Relaxed structures: amorphous Ge70Zn30 oxide

A learned potential made each cell by melting and quenching, and DFT then relaxed it at 0 K.

A cell of the glass, with its volume free (Ge26O63Zn11), relaxed in r2SCAN+rVV10:
100
Lattice="11.1661 0 0 0 11.1661 0 0 0 11.1661" pbc="T T T"
Ge 8.365 6.638 0.2
O 10.811 9.671 0.171
Ge 5.976 0.134 0.326
O 6.933 5.643 0.434
Zn 0.422 2.594 0.507
O 7.531 2.742 0.659
O 0.51 7.131 0.677
Ge 3.907 9.399 0.676
O 1.475 4.332 0.754
O 4.409 7.703 1.141
Ge 7.178 4.274 1.513
Ge 0.932 5.726 1.624
O 4.736 10.645 1.617
O 7.191 0.105 1.651
Zn 0.632 8.942 1.688
O 8.855 7.274 1.798
Zn 8.696 1.338 1.937
O 2.536 9.117 2.009
O 10.593 1.981 2.071
O 8.808 4.358 2.227
O 2.085 1.27 2.335
Ge 3.367 7.629 2.556
O 5.994 4.177 2.727
O 2.29 6.236 2.706
Ge 0.518 1.148 3.145
O 0.075 5.194 3.125
Zn 6.066 10.71 3.184
O 11.029 10.688 3.243
Ge 8.265 7.62 3.414
O 5.053 1.205 3.572
Ge 3.35 1.437 3.572
O 6.552 7.456 3.567
O 0.432 8.101 3.636
Ge 9.588 4.895 3.66
O 7.99 1.738 3.762
Zn 6.139 2.701 3.838
O 3.284 3.172 3.972
O 8.928 9.118 4.062
O 3.87 7.695 4.203
O 8.987 6.352 4.425
Ge 10.655 9.354 4.37
Zn 1.266 6.393 4.49
O 0.532 2.105 4.62
O 2.623 0.339 4.752
Ge 5.474 8.159 4.831
O 5.802 9.832 4.809
O 9.51 3.83 5.055
Ge 8.512 2.383 5.279
Ge 3.288 3.654 5.647
O 2.091 4.903 5.802
O 6.88 2.662 5.919
O 10.935 9.909 6.004
O 0.199 6.388 6.08
O 4.805 4.355 6.16
Ge 0.057 1.936 6.276
O 5.352 7.195 6.293
O 9.532 1.475 6.382
Ge 2.796 0.487 6.516
O 3.346 2.185 6.642
Zn 9.653 6.727 6.762
O 8.019 7.55 6.883
O 2.997 9.998 6.943
O 1.056 0.772 7.201
O 0.61 3.285 7.239
Ge 6.022 3.615 7.174
Ge 0.818 5.139 7.201
Ge 6.602 6.684 7.396
O 7.048 4.982 7.518
Ge 11.097 9.725 7.742
O 10.148 5.192 7.944
O 10.281 8.22 8.229
O 6.798 9.724 8.205
Zn 8.411 8.829 8.501
O 3.574 0.527 8.584
O 5.623 2.696 8.596
O 1.689 5.703 8.576
O 10.093 10.851 8.733
O 4.054 8.52 8.794
O 1.258 9.506 8.831
Ge 2.992 9.915 8.812
Zn 1.293 2.085 8.887
O 8.504 3.133 9.13
O 6.26 7.096 9.081
Ge 5.724 8.804 9.164
Ge 9.798 4.335 9.419
Ge 4.267 1.922 9.477
O 2.906 3.009 9.523
O 0.045 3.432 9.898
O 6.995 0.604 10.03
Zn 1.909 4.614 10.052
Zn 10.724 7.97 10.24
Ge 8.05 1.929 10.312
O 8.678 7.964 10.32
Ge 10.706 11.136 10.4
O 0.928 1.016 10.495
O 2.86 10.028 10.631
O 9.559 5.416 10.792
O 5.6 9.588 10.788
O 9.456 1.101 11.043
O 4.788 1.457 11.075

A cell of the glass, with its volume free (Ge26O63Zn11), relaxed in r2SCAN+rVV10:
100
Lattice="11.0103 0 0 0 11.0103 0 0 0 11.0103" pbc="T T T"
O 5.724 5.289 0.017
O 3.352 4.406 0.121
Ge 9.406 10.239 0.214
O 1.323 0.647 0.319
O 4.103 1.338 0.341
O 1.811 8.108 0.272
Ge 2.477 2.068 0.447
Ge 9.742 6.375 0.369
O 5.724 8.045 0.428
Ge 6.511 9.677 0.417
O 8.453 0.703 0.577
Ge 3.666 8.005 0.55
O 8.04 6.422 0.669
O 3.538 9.653 1.111
O 8.631 3.281 1.327
Ge 4.501 5.195 1.279
Zn 1.456 9.868 1.331
O 10.451 9.595 1.412
O 10.603 6.634 1.802
O 3.8 6.715 1.758
O 6.326 10.375 1.949
Ge 8.205 1.707 1.996
Zn 4.571 0.043 2.124
O 2.458 2.558 2.1
O 0.294 4.326 2.601
O 6.597 1.868 2.668
O 4.965 4.325 2.681
O 9.379 1.374 3.241
Zn 10.362 9.014 3.299
O 1.102 10.143 3.283
Ge 1.449 3.317 3.366
Ge 10.867 5.968 3.484
O 1.51 6.667 3.538
O 3.679 0.214 3.775
O 9.839 7.313 4.145
Ge 1.989 0.249 4.26
Ge 4.31 4.137 4.302
O 1.223 1.887 4.428
Ge 6.662 2.457 4.357
O 7.482 3.956 4.366
O 2.593 4.225 4.358
O 8.904 9.855 4.366
O 3.731 8.191 4.538
Ge 8.995 0.54 4.758
O 4.954 2.602 4.836
O 10.691 4.834 4.935
Ge 2.198 7.491 4.884
Zn 4.294 9.812 5.181
O 7.327 1.065 5.257
O 4.938 5.322 5.477
Zn 8.731 8.291 5.54
O 0.921 8.486 5.57
Zn 7.263 5.063 5.877
O 10.148 1.003 5.95
O 2.118 10.777 5.974
O 7.486 6.935 6.235
O 2.421 6.405 6.316
Zn 0.792 2.111 6.509
Ge 10.449 4.928 6.639
O 4.735 10.944 6.606
Ge 4.063 6.154 6.773
O 2.95 2.25 6.985
O 6.421 3.602 7.079
O 8.867 4.232 7.081
Ge 0.164 8.147 7.101
O 9.766 9.143 7.109
Ge 3.161 0.532 7.206
O 7.089 9.446 7.243
O 4.894 7.58 7.278
Zn 6.532 0.277 7.363
O 0.552 3.832 7.415
O 10.55 6.509 7.376
Zn 4.636 3.035 7.472
Ge 6.646 7.825 7.513
Zn 9.804 0.017 7.663
O 8.155 1.273 7.926
Ge 7.83 2.997 7.928
O 0.703 0.825 8.041
O 3.976 4.962 8.169
O 1.314 8.44 8.418
O 5.406 1.694 8.691
O 3.142 0.023 8.93
O 7.037 6.916 8.992
Zn 0.566 4.053 9.328
O 7.717 3.55 9.608
O 1.557 5.794 9.563
Ge 0.502 1.066 9.743
Ge 3.312 5.505 9.719
Ge 4.585 0.627 9.764
O 10.313 10.669 9.786
O 10.29 2.397 9.88
O 1.828 2.623 9.926
Ge 1.01 7.513 9.852
O 3.873 7.145 9.96
O 5.722 10.349 10.015
O 10.307 7.521 10.168
O 10.087 4.833 10.535
Ge 9.065 3.372 10.676
Ge 6.669 6.719 10.661
O 8.08 9.15 10.85

A cell of the glass, with its volume free (Ge26O63Zn11), relaxed in r2SCAN+rVV10:
100
Lattice="11.0214 0 0 0 11.0214 0 0 0 11.0214" pbc="T T T"
Ge 8.446 2.189 0.091
Zn 2.126 6.61 0.226
O 8.487 3.913 0.262
Ge 5.806 6.83 0.319
Zn 0.581 9.491 0.444
O 1.51 0.494 0.552
O 4.042 6.867 0.804
O 4.036 10.001 0.885
Ge 3.308 0.595 1.004
O 1.952 8.319 1.032
O 7.34 6.326 1.058
O 7.386 1.57 1.311
O 1.027 5.487 1.449
O 10.143 7.555 1.505
O 5.816 8.262 1.547
Ge 6.708 9.759 1.498
O 4.535 1.751 1.628
Ge 8.085 4.896 1.619
O 8.452 9.639 1.596
Ge 3.659 8.438 1.658
O 0.008 9.885 2.392
O 9.477 5.054 2.641
Ge 10.695 6.348 2.708
Ge 9.59 8.837 2.686
Zn 6.079 2.067 2.769
O 6.9 4.148 2.818
Ge 1.629 4.568 2.842
O 2.668 0.171 2.889
O 6.084 10.655 2.853
O 1.101 2.922 3.034
O 3.331 4.673 3.253
O 3.687 8.481 3.38
Ge 1.133 10.627 3.546
Zn 4.312 10.249 3.687
O 7.644 6.704 3.867
O 0.779 5.661 3.951
O 10.212 7.683 3.963
O 0.02 0.832 4.066
O 8.418 9.393 4.245
Zn 7.477 11.008 4.229
Ge 6.928 5.159 4.27
O 6.708 1.62 4.577
Ge 0.581 2.396 4.68
O 5.288 5.661 4.724
O 10.115 3.297 4.944
O 1.378 9.55 4.932
Ge 3.606 4.341 4.955
O 4.853 3.13 5.055
Ge 7.808 7.928 5.127
O 4.661 0.007 5.422
O 2.147 3.345 5.492
O 6.111 8.221 5.556
O 7.649 4.479 5.691
Ge 5.296 1.611 5.823
Zn 10.517 7.959 5.924
Ge 4.835 6.852 6.015
O 3.395 5.645 6.165
O 3.812 8.306 6.235
Ge 9.237 3.972 6.252
O 0.785 1.579 6.354
Ge 2.174 8.916 6.37
O 8.722 7.525 6.503
Zn 5.283 9.658 6.619
O 1.188 7.517 6.742
O 10.163 5.291 6.982
O 10.348 9.647 7.149
O 6.363 1.292 7.2
Ge 2.078 2.437 7.211
O 3.691 1.762 7.271
Zn 1.923 5.905 7.429
O 8.786 2.836 7.533
Zn 0.51 0.014 7.605
O 5.499 6.614 7.613
O 2.312 10.144 7.588
O 5.899 3.824 8.017
O 1.615 3.974 7.979
Ge 7.134 2.587 8.082
O 5.231 9.997 8.458
Zn 3.634 0.209 8.629
Ge 9.538 5.87 8.559
O 8.047 9.67 8.65
Ge 6.162 5.435 8.705
O 7.899 5.429 8.744
Ge 9.729 9.143 8.724
O 1.253 1.4 8.786
O 10.027 7.441 9.074
O 1.956 5.927 9.499
Ge 6.531 9.441 9.47
Ge 1.054 4.436 9.638
O 10.376 4.752 9.641
O 7.27 1.961 9.739
O 6.36 7.779 9.925
O 10.757 9.983 9.859
O 3.86 1.065 10.312
O 5.491 5.364 10.301
Ge 0.723 1.605 10.46
O 10.007 1.53 10.723
O 1.378 3.213 10.833
Zn 5.68 1.385 10.946
O 6.534 10.491 10.902

A cell of the glass, with its volume free (Ge26O63Zn11), relaxed in r2SCAN+rVV10:
100
Lattice="10.951 0 0 0 10.951 0 0 0 10.951" pbc="T T T"
Ge 7.304 4.938 0.004
O 3.36 0.294 0.341
O 2.001 2.705 0.503
O 7.914 0.136 0.551
O 10.611 1.165 0.594
O 10.052 9.416 0.596
O 6.001 5.813 0.793
O 5.639 9.47 0.877
O 7.807 3.55 0.976
O 0.148 6.872 1.261
Ge 9.542 10.949 1.345
Ge 0.767 2.112 1.589
O 5.845 1.371 1.744
O 2.181 9.15 1.697
Ge 6.528 10.707 1.701
Ge 6.84 2.747 2.191
Ge 0.968 7.994 2.284
O 0.007 3.396 2.403
Ge 5.725 5.608 2.494
O 5.456 3.822 2.644
O 1.683 1.073 2.76
Ge 2.569 10.473 2.8
O 4.365 6.586 2.927
O 9.62 0.407 3.044
O 4.357 10.515 3.001
O 7.336 5.961 3.058
O 7.345 10.069 3.085
O 10.912 9.107 3.181
O 7.867 2.269 3.489
O 1.61 6.948 3.527
Zn 0.737 4.117 3.94
O 2.595 4.539 4.001
Zn 4.122 3.328 4.136
Ge 3.103 6.219 4.118
Ge 8.255 0.224 4.249
O 9.632 7.043 4.279
Ge 7.967 6.621 4.53
O 2.17 10.182 4.485
Ge 4.742 0.098 4.656
O 3.771 1.579 4.808
Ge 10.335 8.599 4.751
O 6.411 0.592 4.922
O 5.047 4.872 5.009
Zn 8.606 3.136 5.07
Zn 1.729 1.043 5.172
O 9.038 9.695 5.217
O 6.986 7.798 5.331
O 10.479 3.618 5.364
O 8.161 5.15 5.548
O 3.404 7.121 5.59
O 4.57 9.652 5.735
O 8.562 1.165 5.795
Zn 2.448 8.871 5.906
Zn 5.252 7.514 5.969
O 0.528 8.275 6.056
O 1.936 2.778 6.202
O 6.875 2.982 6.236
Ge 5.838 4.374 6.451
O 0.79 0.241 6.669
Ge 6.882 1.149 6.731
Ge 0.411 3.369 6.872
Zn 8.185 9.016 6.921
O 4.998 0.97 7.128
Zn 3.517 2.248 7.192
O 9.005 7.26 7.24
Ge 8.188 5.72 7.292
O 6.404 5.83 7.306
O 6.754 10.236 7.251
O 0.783 5.104 7.382
Zn 0.016 7.032 7.434
O 4.648 3.794 7.611
Ge 4.891 10.102 7.558
O 2.99 9.856 7.708
O 4.935 8.2 7.859
Ge 1.613 10.945 8.132
O 10.768 2.48 8.207
O 9.029 4.64 8.285
O 7.511 1.534 8.399
Zn 8.913 2.744 8.457
O 2.203 6.874 8.524
O 2.587 1.359 8.807
O 8.863 9.741 8.844
Ge 1.661 5.216 8.942
Ge 3.834 7.412 9.006
O 2.829 4.013 9.254
Ge 4.733 4.233 9.371
O 5.319 10.47 9.352
Zn 7.367 10.862 9.434
O 6.563 4.289 9.525
O 10.615 7.614 9.476
O 0.793 10.189 9.466
O 4.564 5.98 9.614
Ge 10.252 9.349 9.784
O 0.442 5.068 10.189
O 4.657 2.71 10.335
O 3.478 8.473 10.344
Ge 3.124 1.871 10.444
Ge 10.362 6.356 10.729
Ge 4.357 9.913 10.722
O 8.658 6.057 10.849

A cell of the glass, with its volume free (Ge26O63Zn11), relaxed in r2SCAN+rVV10:
100
Lattice="11.2304 0 0 0 11.2304 0 0 0 11.2304" pbc="T T T"
Ge 5.889 9.784 0.179
Ge 5.809 1.854 0.303
O 2.061 3.456 0.278
O 6.509 3.472 0.287
Ge 1.053 7.934 0.253
O 4.317 10.605 0.456
O 6.802 0.502 0.799
O 0.047 1.347 0.777
O 2.417 6.758 0.776
Ge 9.11 9.066 0.785
O 10.624 4.093 0.994
O 6.871 6.191 1.131
Ge 0.68 2.88 1.222
O 4.363 5.183 1.174
O 7.099 9.173 1.288
Ge 5.995 4.657 1.453
O 4.605 1.902 1.658
O 1.21 8.868 1.767
O 9.046 7.549 1.879
Ge 4.011 0.286 1.961
Ge 3.535 6.453 2.075
O 9.506 10.248 2.079
O 2.292 0.356 2.191
Zn 8.123 0.622 2.241
Zn 7.006 7.665 2.552
O 4.536 7.816 2.585
O 8.517 2.388 2.806
O 0.211 6.17 2.799
Ge 1.37 10.221 2.842
O 1.114 3.266 2.904
O 8.811 5.281 3.006
O 6.278 4.235 3.103
O 4.851 10.548 3.191
Ge 9.828 6.686 3.322
Ge 7.974 3.827 3.52
Ge 1.226 4.906 3.478
O 2.819 5.694 3.457
Ge 4.057 9.079 3.802
O 0.098 10.885 3.814
Ge 9.777 10.027 3.869
O 8.123 10.873 4.004
O 10.229 8.292 4.12
O 2.397 9.448 4.056
O 7.218 7.667 4.42
O 1.05 4.767 5.208
O 7.939 3.956 5.29
O 9.934 6.171 5.293
O 4.565 8.46 5.322
Ge 6.276 8.314 5.718
O 9.611 10.139 5.758
Ge 7.989 10.948 5.807
O 1.564 7.651 6.032
Zn 10.751 7.875 6.024
Ge 9.109 4.889 6.15
O 6.636 9.95 6.241
Ge 1.789 5.958 6.272
O 7.96 1.237 6.549
O 3.439 5.489 6.538
O 10.043 3.583 6.984
O 1.308 10.847 6.997
O 6.191 7.399 7.202
O 1.417 2.603 7.341
Zn 1.95 9.045 7.425
Zn 10.554 10.435 7.44
O 8.419 5.671 7.565
O 0.833 5.518 7.722
Zn 9.116 1.973 7.819
O 5.618 4.628 7.765
O 11.074 8.543 7.806
Ge 0.346 3.862 7.892
Ge 6.753 5.949 7.962
Ge 1.306 0.987 8.065
Ge 3.986 5.148 8.156
O 8.748 10 8.283
O 3.73 9.441 8.412
O 10.818 0.928 8.603
O 3.052 4.104 9.168
O 3.582 6.571 9.18
O 2.492 0.863 9.321
Zn 9.872 8.501 9.256
Zn 4.24 11.149 9.31
O 11.019 3.685 9.549
Ge 7.982 10.948 9.522
O 8.365 1.451 9.551
O 6.489 6.195 9.663
Ge 3.712 8.247 9.715
O 6.299 10.406 9.758
O 4.898 1.663 10.058
Zn 3.104 2.469 10.236
O 2.046 8.638 10.202
O 8.939 5.344 10.408
O 8.331 8.101 10.525
Zn 10.149 1.087 10.563
Zn 2.365 5.262 10.643
O 0.526 6.256 10.59
Ge 10.585 4.949 10.734
Ge 7.72 6.498 10.835
O 5.037 8.279 10.86
O 9.024 10.578 10.917
O 10.685 8.63 11.089
